Relaxed crystal structures

Cu3Mn2SbO6 (C2/m), relaxed in r2SCAN+U:
{"group": "C2/m", "cell": {"a": 5.54, "b": 9.636, "c": 6.102, "beta": 108.53}, "sites": [["Sb", "2a", 0, 0, 0], ["Mn", "4g", 0, 0.333, 0], ["Cu", "2d", 0, 0.5, 0.5], ["Cu", "4h", 0, 0.145, 0.5], ["O", "4i", 0.3704, 0, 0.1808], ["O", "8j", 0.9104, 0.1529, 0.181]]}

Cu2MnGeO4 (I-4), relaxed in r2SCAN+U:
{"group": "I-4", "cell": {"a": 4.619, "c": 9.23}, "sites": [["Cu", "2a", 0, 0, 0], ["Ge", "2b", 0, 0, 0.5], ["Cu", "2c", 0, 0.5, 0.25], ["Mn", "2d", 0, 0.5, 0.75], ["O", "8g", 0.2864, 0.2768, 0.1123]]}

Cu2MnGeO4 (C222), relaxed in r2SCAN+U:
{"group": "C222", "cell": {"a": 11.348, "b": 4.225, "c": 4.882}, "sites": [["Mn", "2a", 0, 0, 0], ["Ge", "2c", 0.5, 0, 0.5], ["Cu", "4k", 0.25, 0.25, 0.311], ["O", "8l", 0.0884, 0.2737, 0.2794]]}

Cu2MnSnO4 (C2/m), relaxed in r2SCAN+U:
{"group": "C2/m", "cell": {"a": 11.764, "b": 3.199, "c": 5.661, "beta": 100.31}, "sites": [["Mn", "2a", 0, 0, 0], ["Sn", "2d", 0, 0.5, 0.5], ["Cu", "4i", 0.2542, 0, 0.7137], ["O", "4i", 0.0939, 0, 0.682], ["O", "4i", 0.5864, 0, 0.2191]]}

Cu2CdMn(AsO4)2 (C2/m), relaxed in r2SCAN+U:
{"group": "C2/m", "cell": {"a": 9.001, "b": 5.795, "c": 6.501, "beta": 89.58}, "sites": [["Mn", "2a", 0, 0, 0], ["Cd", "2c", 0, 0, 0.5], ["As", "4i", 0.3533, 0, 0.2468], ["Cu", "4i", 0.6852, 0, 0.2439], ["O", "4i", 0.2383, 0, 0.043], ["O", "4i", 0.2518, 0, 0.4653], ["O", "8j", 0.4715, 0.232, 0.2388]]}

LiCuMnGeO4 (I-4), relaxed in r2SCAN+U:
{"group": "I-4", "cell": {"a": 4.6, "c": 8.858}, "sites": [["Li", "2a", 0, 0, 0], ["Cu", "2c", 0, 0.5, 0.25], ["Mn", "2b", 0, 0, 0.5], ["Ge", "2d", 0, 0.5, 0.75], ["O", "8g", 0.2097, 0.2741, 0.8684]]}

Cu2ZnMn(AsO4)2 (C2/m), relaxed in r2SCAN:
{"group": "C2/m", "cell": {"a": 8.79, "b": 5.647, "c": 6.391, "beta": 90.01}, "sites": [["Mn", "2a", 0, 0, 0], ["Zn", "2c", 0, 0, 0.5], ["As", "4i", 0.3521, 0, 0.2611], ["Cu", "4i", 0.6934, 0, 0.2405], ["O", "4i", 0.2402, 0, 0.0457], ["O", "4i", 0.2366, 0, 0.4724], ["O", "8j", 0.4741, 0.2385, 0.2583]]}

Cu2ZnMn(AsO4)2 (C2/m), relaxed in r2SCAN+U:
{"group": "C2/m", "cell": {"a": 8.802, "b": 5.637, "c": 6.429, "beta": 90.11}, "sites": [["Mn", "2a", 0, 0, 0], ["Zn", "2c", 0, 0, 0.5], ["As", "4i", 0.3485, 0, 0.2598], ["Cu", "4i", 0.6825, 0, 0.2436], ["O", "4i", 0.2394, 0, 0.0444], ["O", "4i", 0.2333, 0, 0.4688], ["O", "8j", 0.4702, 0.2386, 0.2589]]}

Cu2ZnMn(AsO4)2 (C2/m), relaxed in HSEsol:
{"group": "C2/m", "cell": {"a": 8.725, "b": 5.598, "c": 6.353, "beta": 90.07}, "sites": [["Mn", "2a", 0, 0, 0], ["Zn", "2c", 0, 0, 0.5], ["As", "4i", 0.3502, 0, 0.2601], ["Cu", "4i", 0.6873, 0, 0.2425], ["O", "4i", 0.2399, 0, 0.0447], ["O", "4i", 0.2351, 0, 0.4702], ["O", "8j", 0.4714, 0.2385, 0.2584]]}

Cu2ZnMn(AsO4)2 (P21/m), relaxed in r2SCAN+U:
{"group": "P2_1/m", "cell": {"a": 10.782, "b": 6.134, "c": 5.063, "beta": 89.96}, "sites": [["Cu", "2a", 0, 0, 0], ["Cu", "2d", 0.5, 0, 0.5], ["Mn", "2e", 0.2778, 0.25, 1.0075], ["Zn", "2e", 0.7811, 0.25, 0.5019], ["As", "2e", 0.0985, 0.25, 0.453], ["As", "2e", 0.6064, 0.25, 0.0565], ["O", "2e", 0.0986, 0.25, 0.7869], ["O", "2e", 0.6099, 0.25, 0.7219], ["O", "2e", 0.4593, 0.25, 0.1786], ["O", "2e", 0.953, 0.25, 0.3233], ["O", "4f", 0.1756, 0.037, 0.3101], ["O", "4f", 0.6807, 0.0385, 0.2056]]}

Cu2ZnMn(AsO4)2 (Pmma), relaxed in r2SCAN+U:
{"group": "Pmma", "cell": {"a": 6.427, "b": 5.646, "c": 8.798}, "sites": [["Mn", "2a", 0, 0, 0], ["Zn", "2d", 0, 0.5, 0.5], ["As", "2e", 0.25, 0, 0.3539], ["As", "2f", 0.25, 0.5, 0.8418], ["Cu", "2e", 0.25, 0, 0.6843], ["Cu", "2f", 0.25, 0.5, 0.1796], ["O", "4i", 0.0393, 0, 0.2406], ["O", "4j", 0.0357, 0.5, 0.731], ["O", "4k", 0.25, 0.2418, 0.4732], ["O", "4k", 0.25, 0.2652, 0.9658]]}

Cu2ZnMn(AsO4)2 (P-1), relaxed in r2SCAN+U:
{"group": "P-1", "cell": {"a": 10.894, "b": 6.217, "c": 5.046, "alpha": 92.91, "beta": 89.37, "gamma": 93.48}, "sites": [["Cu", "1a", 0, 0, 0], ["Cu", "1c", 0, 0.5, 0], ["Cu", "1f", 0.5, 0, 0.5], ["Cu", "1h", 0.5, 0.5, 0.5], ["Mn", "2i", 0.2893, 0.217, -0.0111], ["Zn", "2i", 0.7909, 0.2131, 0.5237], ["As", "2i", 0.1041, 0.267, 0.4628], ["As", "2i", 0.6055, 0.2654, 0.052], ["O", "2i", 0.1115, 0.2839, 0.798], ["O", "2i", 0.6206, 0.2599, 0.7186], ["O", "2i", 0.465, 0.1791, 0.1698], ["O", "2i", 0.9642, 0.1815, 0.3371], ["O", "2i", 0.2045, 0.0879, 0.3343], ["O", "2i", 0.1473, 0.5016, 0.321], ["O", "2i", 0.7096, 0.1059, 0.1834], ["O", "2i", 0.631, 0.5166, 0.1964]]}
